Relaxed point defects in Hf5ZrN6 (C2/m)

Each is one defect in a periodic cell, named by the atoms that it adds and removes. Nearby atoms may have rearranged, and its site needn't be the most stable one. Unless it was free, the lattice is the bulk crystal's, which may come from another functional.

Cu in place of one Hf atom (CuHf29N36Zr6), relaxed in r2SCAN:
72
Lattice="0 9.6217 0 8.3328 -4.8108 -0.0039 3.697 0 -10.4764" pbc="T T T"
Hf 6.485 4.813 -10.462
Cu 3.992 0.003 -10.201
N 10.166 -1.62 -9.202
N 7.44 0.002 -9.191
N 10.166 1.625 -9.202
N 7.39 3.17 -9.206
N 4.643 4.813 -9.206
N 10.179 4.813 -9.18
N 7.39 6.456 -9.206
N 4.635 1.698 -9.144
N 4.635 7.927 -9.144
Hf 11.109 -3.231 -7.896
Hf 8.335 -1.609 -7.868
Zr 5.552 0.002 -7.871
Hf 8.335 1.613 -7.868
Hf 11.109 3.234 -7.896
Zr 2.778 4.813 -7.852
Hf 5.58 3.26 -7.825
Zr 8.28 4.813 -7.824
Hf 5.58 6.366 -7.825
N 9.288 -3.181 -6.535
N 6.487 -1.621 -6.544
N 3.667 0.002 -6.543
N 9.217 0.002 -6.549
N 6.487 1.625 -6.544
N 3.717 3.167 -6.543
N 9.288 3.185 -6.535
N 6.436 4.813 -6.474
N 3.717 6.459 -6.543
Hf 4.619 -1.587 -5.241
Hf 10.181 -1.584 -5.246
Hf 1.85 0.002 -5.236
Hf 7.415 0.002 -5.236
Hf 4.619 1.591 -5.24
Hf 10.181 1.587 -5.246
Hf 7.407 3.224 -5.249
Hf 4.616 4.813 -5.242
Hf 7.407 6.401 -5.249
N 5.585 0.002 -4.017
N 8.311 -1.643 -3.943
N 2.74 1.633 -3.947
N 8.311 1.647 -3.943
N 5.544 3.194 -3.939
N 2.812 4.813 -3.935
N 8.359 4.813 -3.942
N 5.544 6.432 -3.939
N 2.74 7.992 -3.947
Hf 6.444 -1.55 -2.658
Zr 3.747 0.002 -2.66
Hf 6.444 1.554 -2.657
Hf 9.234 -3.229 -2.584
Zr 9.257 0.002 -2.632
Hf 3.696 3.199 -2.618
Hf 9.233 3.234 -2.584
Zr 6.505 4.813 -2.576
Hf 3.696 6.426 -2.618
N 7.384 -3.123 -1.348
N 4.638 -1.641 -1.278
N 1.838 0.002 -1.322
N 7.387 0.002 -1.284
N 4.638 1.645 -1.278
N 7.384 3.128 -1.348
N 1.865 3.191 -1.284
N 4.59 4.813 -1.295
N 1.865 6.435 -1.284
Hf 2.748 -1.573 -0.008
Hf 8.325 -1.636 -0.017
Hf 5.542 0.002 -0.023
Hf 2.748 1.577 -0.008
Hf 8.325 1.64 -0.017
Hf 5.609 3.248 -0.011
Hf 5.609 6.378 -0.011

Cu in place of one Zr atom (CuHf30N36Zr5), relaxed in r2SCAN:
72
Lattice="0 9.6217 0 8.3328 -4.8108 -0.0039 3.697 0 -10.4764" pbc="T T T"
Hf 6.475 -1.596 -10.472
Hf 12.008 -1.585 -10.455
Hf 3.696 0.001 -10.47
Hf 6.475 1.6 -10.472
Hf 12.008 1.588 -10.455
Hf 9.277 0.001 -10.428
N 10.145 -1.646 -9.203
N 7.43 0.002 -9.184
N 4.605 1.634 -9.183
N 10.145 1.647 -9.202
N 7.383 3.175 -9.185
N 4.674 4.812 -9.213
N 10.216 4.813 -9.176
N 7.383 6.45 -9.184
N 4.605 7.991 -9.182
Hf 11.098 -3.172 -7.868
Hf 8.369 -1.572 -7.862
Zr 5.554 0.002 -7.851
Hf 8.368 1.576 -7.861
Hf 5.544 3.213 -7.857
Hf 11.098 3.177 -7.868
Zr 8.317 4.812 -7.867
Hf 5.545 6.412 -7.858
Cu 3.179 4.828 -7.738
N 9.271 -3.178 -6.537
N 6.493 -1.636 -6.533
N 3.661 0.002 -6.547
N 9.196 0.001 -6.524
N 6.493 1.64 -6.533
N 3.713 3.159 -6.518
N 9.271 3.181 -6.537
N 6.445 4.813 -6.535
N 3.716 6.469 -6.514
Hf 10.178 -1.573 -5.27
Hf 10.178 1.576 -5.269
Hf 4.618 4.812 -5.261
Hf 4.635 -1.556 -5.206
Hf 1.852 0.002 -5.245
Hf 7.366 0.002 -5.214
Hf 4.634 1.561 -5.206
Hf 7.404 3.218 -5.25
Hf 7.404 6.408 -5.249
N 8.317 -1.625 -3.958
N 2.753 1.643 -3.964
N 8.317 1.629 -3.958
N 5.532 3.187 -3.963
N 2.8 4.813 -3.96
N 8.359 4.812 -3.958
N 5.532 6.438 -3.963
N 2.753 7.982 -3.964
N 5.579 0.002 -3.911
Hf 9.256 -3.208 -2.626
Hf 6.475 -1.591 -2.617
Zr 3.698 0.001 -2.624
Hf 6.475 1.594 -2.617
Hf 3.695 3.22 -2.63
Hf 9.256 3.211 -2.625
Zr 0.924 4.812 -2.616
Zr 6.478 4.813 -2.612
Hf 3.696 6.406 -2.629
N 7.424 -3.169 -1.281
N 4.646 -1.623 -1.28
N 1.819 0.002 -1.283
N 7.376 0.002 -1.285
N 4.646 1.627 -1.28
N 1.856 3.183 -1.28
N 7.424 3.172 -1.281
N 4.585 4.811 -1.334
N 1.856 6.442 -1.28
Hf 5.538 3.254 -0.033
Hf 2.807 4.813 -0.035
Hf 5.538 6.371 -0.034

Cu in place of one N atom (CuHf30N35Zr6), relaxed in r2SCAN:
72
Lattice="0 9.6217 0 8.3328 -4.8108 -0.0039 3.697 0 -10.4764" pbc="T T T"
Hf 9.273 -3.221 -10.472
Hf 6.465 -1.574 -10.477
Hf 6.468 4.794 -10.476
N 10.126 -1.604 -9.197
N 7.462 -0.015 -9.182
Cu 4.624 1.602 -9.16
N 10.164 1.63 -9.188
N 7.429 3.2 -9.193
N 10.17 4.783 -9.191
N 4.653 4.855 -9.185
N 7.381 6.444 -9.2
N 4.605 7.954 -9.188
Hf 8.335 -1.607 -7.854
Hf 8.308 1.602 -7.862
Zr 2.78 4.795 -7.855
Hf 2.78 8.043 -7.859
Hf 11.002 -3.205 -7.796
Zr 5.594 -0.082 -7.789
Hf 5.595 3.299 -7.793
Zr 8.327 4.819 -7.85
Hf 5.551 6.409 -7.85
N 9.235 -3.18 -6.479
N 6.512 -1.66 -6.496
N 3.657 -0.016 -6.499
N 9.225 0.009 -6.54
N 6.514 1.633 -6.505
N 3.701 3.201 -6.485
N 9.273 3.173 -6.536
N 6.465 4.843 -6.492
N 3.708 6.442 -6.535
Hf 4.628 1.592 -5.267
Hf 4.62 -1.6 -5.23
Hf 10.175 -1.584 -5.233
Hf 7.41 0.005 -5.231
Hf 10.181 1.594 -5.247
Hf 7.408 3.217 -5.23
Hf 4.623 4.819 -5.231
Hf 7.399 6.405 -5.207
Hf 1.845 9.617 -5.23
N 5.579 -0.003 -3.959
N 2.756 1.634 -3.954
N 8.321 1.63 -3.964
N 5.53 3.181 -3.964
N 8.32 -1.633 -3.937
N 2.808 4.811 -3.943
N 8.368 4.812 -3.939
N 5.53 6.442 -3.934
N 2.758 7.991 -3.948
Hf 6.482 1.601 -2.65
Hf 6.474 -1.598 -2.632
Zr 3.71 -0.001 -2.629
Zr 9.258 0.009 -2.632
Hf 0.927 1.596 -2.59
Hf 3.71 3.21 -2.629
Hf 9.257 3.2 -2.635
Zr 6.476 4.806 -2.627
Hf 3.7 6.413 -2.616
N 7.395 -3.173 -1.33
N 4.644 -1.642 -1.288
N 1.831 -0.024 -1.333
N 7.355 0.026 -1.326
N 4.683 1.632 -1.333
N 7.408 3.142 -1.325
N 1.88 3.202 -1.33
N 4.592 4.821 -1.291
N 1.876 6.442 -1.284
Hf 8.293 -1.522 -0.072
Hf 2.871 1.596 -0.079
Hf 8.283 4.733 -0.083
Hf 5.55 -0.003 -0.012
Hf 5.554 3.216 -0.015
Hf 0.006 6.4 -0.011

Ag in place of one Hf atom (AgHf29N36Zr6), relaxed in r2SCAN:
72
Lattice="0 9.6217 0 8.3328 -4.8108 -0.0039 3.697 0 -10.4764" pbc="T T T"
Hf 6.473 -1.579 -10.47
Hf 3.698 3.214 -10.455
Hf 6.475 4.806 -10.473
Hf 3.699 6.404 -10.473
Hf 9.27 -3.214 -10.437
Hf 3.704 0.015 -10.447
N 10.112 -1.532 -9.266
N 4.721 1.636 -9.266
N 10.156 4.715 -9.269
N 7.432 -0.008 -9.171
N 10.173 1.629 -9.178
N 7.39 3.195 -9.184
N 4.66 4.817 -9.175
N 7.384 6.445 -9.185
N 4.609 7.982 -9.181
Hf 8.366 -1.622 -7.854
Zr 5.53 0.015 -7.865
Ag 2.777 1.607 -7.856
Hf 8.324 1.603 -7.87
Hf 5.519 3.189 -7.862
Zr 2.776 4.787 -7.856
Zr 8.356 4.826 -7.851
Hf 2.776 8.065 -7.856
Hf 5.561 6.414 -7.846
N 9.165 -3.174 -6.45
N 6.495 -1.616 -6.532
N 9.225 0.006 -6.541
N 6.501 1.634 -6.531
N 9.276 3.171 -6.535
N 3.773 3.28 -6.45
N 6.453 4.803 -6.545
N 3.712 6.44 -6.538
N 3.73 -0.096 -6.447
Hf 10.181 -4.796 -5.269
Hf 10.187 -1.597 -5.261
Hf 4.616 1.597 -5.278
Hf 7.411 -0.005 -5.243
Hf 7.412 3.232 -5.246
Hf 4.662 4.854 -5.186
Hf 1.853 6.404 -5.239
Hf 7.358 6.404 -5.187
Hf 4.647 7.975 -5.187
N 5.578 0.009 -3.963
N 2.763 1.63 -3.962
N 8.315 1.635 -3.969
N 5.537 3.164 -3.961
N 2.809 4.805 -3.957
N 2.759 8.005 -3.954
N 8.326 -1.629 -3.949
N 8.38 4.813 -3.945
N 5.537 6.453 -3.875
Hf 6.49 -1.6 -2.612
Zr 3.705 0.008 -2.616
Hf 0.928 1.604 -2.618
Hf 6.493 1.6 -2.626
Hf 3.698 3.211 -2.628
Zr 0.928 4.823 -2.618
Zr 6.483 4.819 -2.624
Hf 3.696 6.41 -2.614
Hf 0.928 8.011 -2.618
N 4.651 1.642 -1.365
N 7.425 -3.181 -1.278
N 4.651 -1.646 -1.279
N 1.808 0.002 -1.295
N 7.379 -0.006 -1.283
N 1.862 3.181 -1.29
N 7.429 3.194 -1.286
N 4.611 4.82 -1.276
N 1.873 6.446 -1.27
Hf 5.526 0.044 -0.054
Hf 2.831 1.594 -0.053
Hf 5.541 3.165 -0.053

Ag in place of one Zr atom (AgHf30N36Zr5), relaxed in r2SCAN:
72
Lattice="0 9.6217 0 8.3328 -4.8108 -0.0039 3.697 0 -10.4764" pbc="T T T"
Hf 6.479 -1.591 -10.468
Hf 3.702 0.002 -10.467
Hf 6.48 1.595 -10.468
Hf 3.696 3.224 -10.465
Hf 3.696 6.402 -10.465
Hf 9.265 0.002 -10.448
N 10.126 -1.699 -9.241
N 7.438 0.002 -9.179
N 4.609 1.636 -9.181
N 10.126 1.703 -9.241
N 7.387 3.176 -9.186
N 4.741 4.813 -9.24
N 10.218 4.813 -9.176
N 7.387 6.449 -9.186
N 4.609 7.989 -9.18
Hf 8.348 -1.588 -7.861
Zr 5.562 0.002 -7.853
Hf 2.776 1.622 -7.856
Hf 8.348 1.592 -7.861
Hf 5.537 3.222 -7.855
Ag 2.777 4.814 -7.856
Zr 8.323 4.813 -7.863
Hf 5.537 6.403 -7.855
Hf 2.776 8.004 -7.856
N 9.277 -3.175 -6.536
N 6.498 -1.635 -6.53
N 3.667 0.002 -6.541
N 9.145 0.002 -6.476
N 6.498 1.639 -6.53
N 3.759 3.112 -6.475
N 9.277 3.179 -6.535
N 6.447 4.813 -6.537
N 3.76 6.514 -6.475
Hf 4.621 4.812 -5.268
Hf 4.645 -1.548 -5.193
Hf 1.851 0.002 -5.245
Hf 7.363 0.002 -5.196
Hf 4.645 1.552 -5.193
Hf 1.856 3.224 -5.248
Hf 7.406 3.22 -5.248
Hf 1.856 6.402 -5.248
Hf 7.406 6.406 -5.247
N 8.323 -1.628 -3.957
N 2.757 1.638 -3.958
N 8.323 1.632 -3.957
N 5.538 3.187 -3.959
N 2.805 4.813 -3.961
N 8.366 4.813 -3.956
N 5.538 6.439 -3.959
N 2.757 7.987 -3.958
N 5.59 0.002 -3.887
Hf 6.486 -1.59 -2.609
Zr 3.701 0.002 -2.622
Hf 0.927 1.601 -2.618
Hf 6.486 1.594 -2.609
Hf 3.702 3.221 -2.63
Zr 0.928 4.813 -2.618
Zr 6.487 4.813 -2.618
Hf 3.702 6.405 -2.63
Hf 0.928 8.024 -2.618
N 4.598 4.812 -1.352
N 7.431 -3.172 -1.281
N 4.65 -1.624 -1.281
N 1.822 0.002 -1.284
N 7.384 0.002 -1.279
N 4.65 1.628 -1.281
N 1.865 3.183 -1.282
N 7.431 3.176 -1.281
N 1.865 6.443 -1.283
Hf 5.543 3.263 -0.046
Hf 2.825 4.813 -0.044
Hf 5.543 6.362 -0.046

Ag in place of one N atom (AgHf30N35Zr6), relaxed in r2SCAN:
72
Lattice="0 9.6217 0 8.3328 -4.8108 -0.0039 3.697 0 -10.4764" pbc="T T T"
Hf 9.277 -3.221 -10.477
Hf 6.462 -1.571 -10.475
Hf 6.465 4.79 -10.475
N 10.128 -1.609 -9.199
N 7.462 -0.01 -9.185
Ag 4.623 1.605 -9.157
N 10.164 1.63 -9.187
N 7.426 3.193 -9.196
N 10.174 4.788 -9.193
N 4.656 4.855 -9.184
N 7.383 6.443 -9.2
N 4.603 7.956 -9.192
Hf 8.331 -1.599 -7.855
Hf 8.304 1.603 -7.86
Zr 2.785 4.788 -7.858
Hf 2.783 8.048 -7.861
Zr 8.328 4.814 -7.848
Hf 5.548 6.413 -7.848
Hf 10.907 -3.206 -7.741
Zr 5.64 -0.156 -7.731
Hf 5.643 3.38 -7.736
N 6.525 -1.686 -6.463
N 3.653 -0.015 -6.501
N 9.23 0.011 -6.538
N 6.513 1.636 -6.509
N 3.701 3.203 -6.486
N 9.276 3.171 -6.534
N 6.479 4.869 -6.459
N 3.705 6.441 -6.532
N 9.207 -3.18 -6.447
Hf 4.627 1.592 -5.282
Hf 10.182 1.594 -5.255
Hf 4.616 -1.599 -5.228
Hf 7.411 0.008 -5.231
Hf 1.843 3.232 -5.218
Hf 7.412 3.214 -5.226
Hf 4.619 4.82 -5.223
Hf 7.402 6.404 -5.202
Hf 1.847 9.611 -5.218
N 5.577 -0.001 -3.962
N 2.758 1.634 -3.955
N 8.33 1.627 -3.964
N 5.529 3.179 -3.969
N 8.322 -1.631 -3.932
N 2.806 4.82 -3.942
N 8.37 4.81 -3.933
N 5.521 6.442 -3.933
N 2.759 7.982 -3.947
Hf 6.479 1.601 -2.652
Hf 6.471 -1.604 -2.635
Zr 3.706 -0.004 -2.635
Hf 0.928 1.596 -2.58
Hf 3.709 3.215 -2.639
Hf 9.262 3.199 -2.642
Zr 0.929 4.818 -2.628
Zr 6.473 4.809 -2.625
Hf 3.699 6.412 -2.61
N 7.339 0.049 -1.359
N 4.71 1.633 -1.361
N 7.397 3.115 -1.352
N 7.4 -3.171 -1.324
N 4.641 -1.643 -1.291
N 1.829 -0.025 -1.332
N 1.881 3.199 -1.327
N 4.587 4.823 -1.293
N 1.878 6.444 -1.287
Hf 8.252 -1.446 -0.134
Hf 2.956 1.59 -0.142
Hf 8.239 4.662 -0.147
Hf 5.553 -0.009 -0.01
Hf 5.553 3.221 -0.014
Hf 0.01 6.396 -0.011

W in place of one Hf atom (Hf29N36WZr6), relaxed in r2SCAN:
72
Lattice="0 9.6217 0 8.3328 -4.8108 -0.0039 3.697 0 -10.4764" pbc="T T T"
Hf 9.277 -3.205 -10.476
Hf 6.482 -1.593 -10.465
Hf 3.7 0.028 -10.473
Hf 9.297 -0.026 -10.467
Hf 6.456 1.604 -10.475
Hf 3.7 6.325 -10.475
N 10.154 -1.651 -9.181
N 7.441 0.015 -9.213
N 4.602 1.64 -9.2
N 10.168 1.641 -9.196
N 7.389 3.183 -9.184
N 10.213 4.803 -9.197
N 7.395 6.426 -9.2
N 4.594 7.988 -9.209
N 4.704 4.85 -9.118
Hf 11.109 -3.207 -7.88
Zr 11.118 -0.023 -7.907
Hf 8.335 1.583 -7.86
Hf 5.53 3.2 -7.888
Zr 8.346 4.818 -7.854
Hf 2.781 8.024 -7.854
Hf 8.296 -1.583 -7.841
Zr 5.582 -0.028 -7.831
Hf 5.569 6.456 -7.84
N 6.44 4.806 -6.55
N 9.28 -3.17 -6.532
N 6.498 -1.652 -6.498
N 3.672 0.018 -6.54
N 9.258 0.002 -6.533
N 6.489 1.659 -6.534
N 3.722 3.188 -6.534
N 9.262 3.175 -6.537
N 3.718 6.415 -6.538
Hf 4.625 -1.582 -5.252
Hf 7.396 -0.001 -5.263
Hf 4.621 1.594 -5.242
Hf 1.853 3.214 -5.237
Hf 7.408 3.23 -5.224
Hf 4.642 4.808 -5.216
Hf 1.853 6.426 -5.237
Hf 7.415 6.404 -5.235
Hf 1.853 9.611 -5.238
N 5.537 3.159 -3.977
N 8.315 -1.622 -3.943
N 5.598 -0.005 -3.93
N 2.754 1.641 -3.945
N 8.321 1.603 -3.939
N 2.775 4.813 -3.943
N 8.368 4.829 -3.938
N 5.548 6.472 -3.944
N 2.772 7.986 -3.938
Hf 6.507 -1.609 -2.587
Zr 3.692 0.008 -2.625
Hf 0.927 1.605 -2.595
Hf 6.467 1.645 -2.639
Hf 3.741 3.227 -2.638
Hf 9.255 3.214 -2.624
Zr 0.914 4.785 -2.564
Zr 6.455 4.784 -2.648
Hf 3.704 6.393 -2.619
N 7.326 0.043 -1.358
N 7.433 -3.174 -1.278
N 4.648 -1.628 -1.294
N 1.823 -0.007 -1.281
N 4.641 1.615 -1.277
N 1.896 3.157 -1.304
N 7.443 3.178 -1.269
N 4.595 4.825 -1.263
N 1.869 6.451 -1.283
Hf 5.556 3.217 -0.015
W 0.012 3.342 -0.011
Hf 2.736 4.783 -0.008

W in place of one Zr atom (Hf30N36WZr5), relaxed in r2SCAN:
72
Lattice="0 9.6217 0 8.3328 -4.8108 -0.0039 3.697 0 -10.4764" pbc="T T T"
Hf 6.471 -1.595 -10.472
Hf 6.471 1.595 -10.472
Hf 3.69 3.228 -10.455
Hf 3.69 6.393 -10.455
Hf 9.274 0 -10.444
N 10.163 -1.628 -9.19
N 7.441 0 -9.186
N 4.603 1.635 -9.182
N 10.163 1.628 -9.19
N 7.382 3.168 -9.176
N 4.652 4.811 -9.181
N 10.224 4.811 -9.169
N 7.382 6.454 -9.176
N 4.603 7.987 -9.182
Hf 8.354 -1.586 -7.86
Zr 5.555 0 -7.854
Hf 2.773 1.637 -7.857
Hf 8.354 1.586 -7.86
Hf 5.525 3.225 -7.858
W 2.773 4.811 -7.857
Zr 8.323 4.811 -7.864
Hf 5.525 6.397 -7.858
Hf 2.773 7.985 -7.857
N 9.275 -3.176 -6.536
N 6.496 -1.643 -6.543
N 3.654 0 -6.55
N 9.226 0 -6.538
N 6.496 1.643 -6.543
N 3.715 3.183 -6.529
N 9.275 3.176 -6.536
N 6.438 4.811 -6.533
N 3.715 6.439 -6.529
Hf 1.856 3.228 -5.259
Hf 4.605 4.811 -5.274
Hf 1.856 6.393 -5.259
Hf 4.635 -1.57 -5.225
Hf 1.85 0 -5.239
Hf 7.385 0 -5.232
Hf 4.635 1.57 -5.225
Hf 7.407 3.216 -5.247
Hf 7.407 6.406 -5.247
N 8.326 -1.628 -3.961
N 2.758 1.647 -3.961
N 8.326 1.628 -3.961
N 5.53 3.192 -3.963
N 2.807 4.811 -3.957
N 8.354 4.811 -3.955
N 5.53 6.43 -3.963
N 2.758 7.975 -3.961
N 5.586 0 -3.947
Hf 6.483 -1.591 -2.623
Zr 3.699 0 -2.636
Hf 0.924 1.592 -2.619
Hf 6.483 1.591 -2.623
Hf 3.698 3.22 -2.619
Zr 0.924 4.811 -2.619
Zr 6.482 4.811 -2.606
Hf 3.698 6.402 -2.619
Hf 0.924 8.029 -2.619
N 7.423 -3.164 -1.281
N 4.651 -1.619 -1.279
N 1.827 0 -1.287
N 7.375 0 -1.285
N 4.651 1.619 -1.279
N 1.856 3.182 -1.282
N 7.423 3.164 -1.281
N 4.595 4.811 -1.295
N 1.856 6.439 -1.282
Hf 8.331 -4.811 -0.003
Hf 5.546 3.241 -0.017
Hf 2.796 4.811 -0.01
Hf 5.546 6.381 -0.017

W in place of one N atom (Hf30N35WZr6), relaxed in r2SCAN:
72
Lattice="0 9.6217 0 8.3328 -4.8108 -0.0039 3.697 0 -10.4764" pbc="T T T"
Hf 3.71 3.225 -10.475
Hf 3.71 6.397 -10.475
Hf 3.682 0 -10.392
Hf 6.48 4.811 -10.448
N 10.105 -1.554 -9.351
N 10.105 1.554 -9.351
N 7.501 0 -9.343
N 4.625 1.635 -9.151
N 7.39 3.172 -9.179
N 4.661 4.811 -9.173
N 7.39 6.45 -9.179
N 4.625 7.987 -9.151
N 10.213 4.811 -9.135
Hf 8.329 -1.576 -7.883
Zr 11.091 0 -7.896
Hf 8.329 1.576 -7.883
Hf 5.542 3.209 -7.862
Zr 8.339 4.811 -7.876
Hf 5.542 6.413 -7.862
Hf 10.892 -2.803 -7.792
Zr 5.96 0 -7.801
Hf 10.892 2.803 -7.792
W 3.682 0 -7.254
N 9.176 -3.139 -6.474
N 6.551 -1.693 -6.48
N 9.232 0 -6.489
N 6.551 1.693 -6.48
N 9.176 3.139 -6.474
N 3.728 3.287 -6.455
N 6.459 4.811 -6.506
N 3.728 6.335 -6.455
Hf 4.605 -1.561 -5.268
Hf 1.896 0 -5.268
Hf 4.605 1.561 -5.268
Hf 7.412 -3.212 -5.199
Hf 7.411 0 -5.202
Hf 1.83 3.233 -5.176
Hf 7.412 3.212 -5.199
Hf 4.637 4.811 -5.198
Hf 1.83 6.389 -5.176
N 8.315 -1.638 -3.907
N 5.61 0 -3.921
N 8.315 1.638 -3.907
N 2.742 1.664 -3.929
N 5.529 3.176 -3.937
N 2.821 4.811 -3.915
N 8.374 4.811 -3.94
N 5.529 6.446 -3.937
N 2.742 7.957 -3.929
Zr 3.683 0 -2.675
Hf 6.483 -1.631 -2.623
Hf 0.915 1.575 -2.587
Hf 6.483 1.631 -2.623
Hf 3.71 3.216 -2.606
Zr 0.929 4.811 -2.614
Zr 6.488 4.811 -2.557
Hf 3.71 6.406 -2.606
Hf 0.915 8.046 -2.587
N 7.44 -3.173 -1.255
N 4.635 -1.636 -1.321
N 1.822 0 -1.253
N 7.383 0 -1.338
N 4.635 1.636 -1.321
N 1.869 3.185 -1.299
N 7.44 3.173 -1.255
N 4.576 4.811 -1.286
N 1.869 6.437 -1.299
Hf 5.556 0 -0.067
Hf 2.782 1.61 -0.017
Hf 5.554 3.232 -0.022
Hf 5.554 6.39 -0.022
Hf 2.782 8.012 -0.017

Ca in place of one Hf atom (CaHf29N36Zr6), relaxed in r2SCAN:
72
Lattice="0 9.6217 0 8.3328 -4.8108 -0.0039 3.697 0 -10.4764" pbc="T T T"
Hf 6.476 -1.587 -10.475
Hf 3.7 0.004 -10.47
Hf 3.701 3.218 -10.472
Hf 6.477 4.811 -10.476
Hf 9.258 6.407 -10.468
N 10.134 -1.572 -9.235
N 7.436 0.003 -9.189
N 4.674 1.634 -9.234
N 10.164 1.631 -9.193
N 7.391 3.182 -9.196
N 4.659 4.815 -9.183
N 10.183 4.758 -9.233
N 7.384 6.444 -9.188
N 4.611 7.988 -9.186
Hf 8.336 -1.6 -7.857
Zr 5.556 0 -7.859
Ca 2.776 1.607 -7.856
Hf 8.328 1.601 -7.864
Hf 5.55 3.211 -7.858
Zr 2.776 4.816 -7.856
Zr 8.33 4.809 -7.856
Hf 5.556 6.411 -7.852
Hf 2.776 8.031 -7.856
N 9.211 -3.177 -6.483
N 6.494 -1.63 -6.521
N 3.703 -0.054 -6.483
N 9.226 0.005 -6.533
N 6.501 1.633 -6.527
N 3.751 3.24 -6.481
N 9.275 3.177 -6.529
N 6.449 4.815 -6.526
N 3.722 6.442 -6.522
Hf 4.639 -1.614 -5.214
Hf 1.852 0.005 -5.243
Hf 7.407 0 -5.241
Hf 4.626 1.596 -5.248
Hf 1.851 3.217 -5.241
Hf 7.409 3.223 -5.243
Hf 4.645 4.83 -5.213
Hf 1.851 6.405 -5.236
Hf 7.387 6.406 -5.217
N 5.585 0.003 -3.953
N 2.762 1.632 -3.951
N 8.319 1.634 -3.958
N 5.54 3.178 -3.953
N 2.811 4.813 -3.951
N 2.761 7.994 -3.952
N 8.318 -1.629 -3.95
N 8.368 4.812 -3.949
N 5.538 6.447 -3.909
Hf 6.487 -1.597 -2.615
Zr 3.705 0.001 -2.622
Hf 0.928 1.601 -2.618
Hf 6.489 1.601 -2.629
Hf 3.701 3.214 -2.625
Zr 0.928 4.814 -2.618
Zr 6.484 4.813 -2.618
Hf 3.701 6.413 -2.61
Hf 0.929 8.022 -2.617
N 7.427 -3.178 -1.288
N 4.649 -1.632 -1.286
N 1.821 0.002 -1.291
N 7.377 0.002 -1.289
N 4.65 1.637 -1.331
N 1.87 3.181 -1.29
N 7.427 3.183 -1.288
N 4.603 4.813 -1.286
N 1.87 6.444 -1.281
Hf 5.543 0.019 -0.025
Hf 2.801 1.595 -0.023
Hf 5.55 3.196 -0.025
Hf 0.005 6.405 0

Ca in place of one Zr atom (CaHf30N36Zr5), relaxed in r2SCAN:
72
Lattice="0 9.6217 0 8.3328 -4.8108 -0.0039 3.697 0 -10.4764" pbc="T T T"
Hf 6.477 -1.588 -10.474
Hf 3.704 0 -10.469
Hf 6.477 1.588 -10.474
N 10.148 -1.66 -9.21
N 7.434 0 -9.182
N 4.606 1.637 -9.19
N 10.148 1.66 -9.21
N 7.386 3.186 -9.2
N 4.687 4.811 -9.207
N 10.204 4.811 -9.196
N 7.386 6.436 -9.2
N 4.606 7.985 -9.19
Hf 8.321 -1.608 -7.861
Zr 5.551 0 -7.863
Hf 2.773 1.592 -7.857
Hf 8.321 1.608 -7.861
Hf 5.558 3.203 -7.857
Ca 2.773 4.811 -7.857
Zr 8.327 4.811 -7.856
Hf 5.558 6.419 -7.857
Hf 2.773 8.029 -7.857
N 9.272 -3.174 -6.528
N 6.492 -1.625 -6.519
N 3.674 0 -6.522
N 9.192 0 -6.511
N 6.492 1.625 -6.519
N 3.73 3.151 -6.508
N 9.272 3.174 -6.528
N 6.444 4.811 -6.537
N 3.73 6.47 -6.508
Hf 4.634 -1.581 -5.222
Hf 7.387 0 -5.223
Hf 4.634 1.581 -5.222
Hf 1.849 3.216 -5.231
Hf 7.402 3.223 -5.245
Hf 4.631 4.811 -5.239
Hf 10.174 4.811 -5.249
Hf 1.849 6.406 -5.231
Hf 7.402 6.399 -5.245
N 8.311 -1.631 -3.958
N 2.76 1.624 -3.954
N 8.311 1.631 -3.958
N 5.537 3.172 -3.952
N 5.537 6.449 -3.952
N 2.76 7.998 -3.954
N 5.582 0 -3.921
N 2.803 4.811 -3.95
N 8.368 4.811 -3.947
Hf 6.482 -1.597 -2.616
Zr 3.704 0 -2.609
Hf 0.924 1.608 -2.619
Hf 6.482 1.597 -2.616
Hf 3.699 3.214 -2.626
Zr 0.924 4.811 -2.619
Zr 6.477 4.811 -2.634
Hf 3.699 6.408 -2.626
Hf 0.924 8.013 -2.619
N 7.422 -3.187 -1.288
N 4.644 -1.638 -1.29
N 1.813 0 -1.295
N 7.378 0 -1.292
N 4.644 1.638 -1.29
N 1.87 3.18 -1.284
N 7.422 3.187 -1.288
N 4.599 4.811 -1.321
N 1.87 6.442 -1.284
Hf 8.332 -1.595 -0.012
Hf 5.55 0 -0.003
Hf 8.332 1.595 -0.012
Hf 5.547 3.23 -0.02
Hf 2.794 4.811 -0.019
Hf 5.547 6.392 -0.02
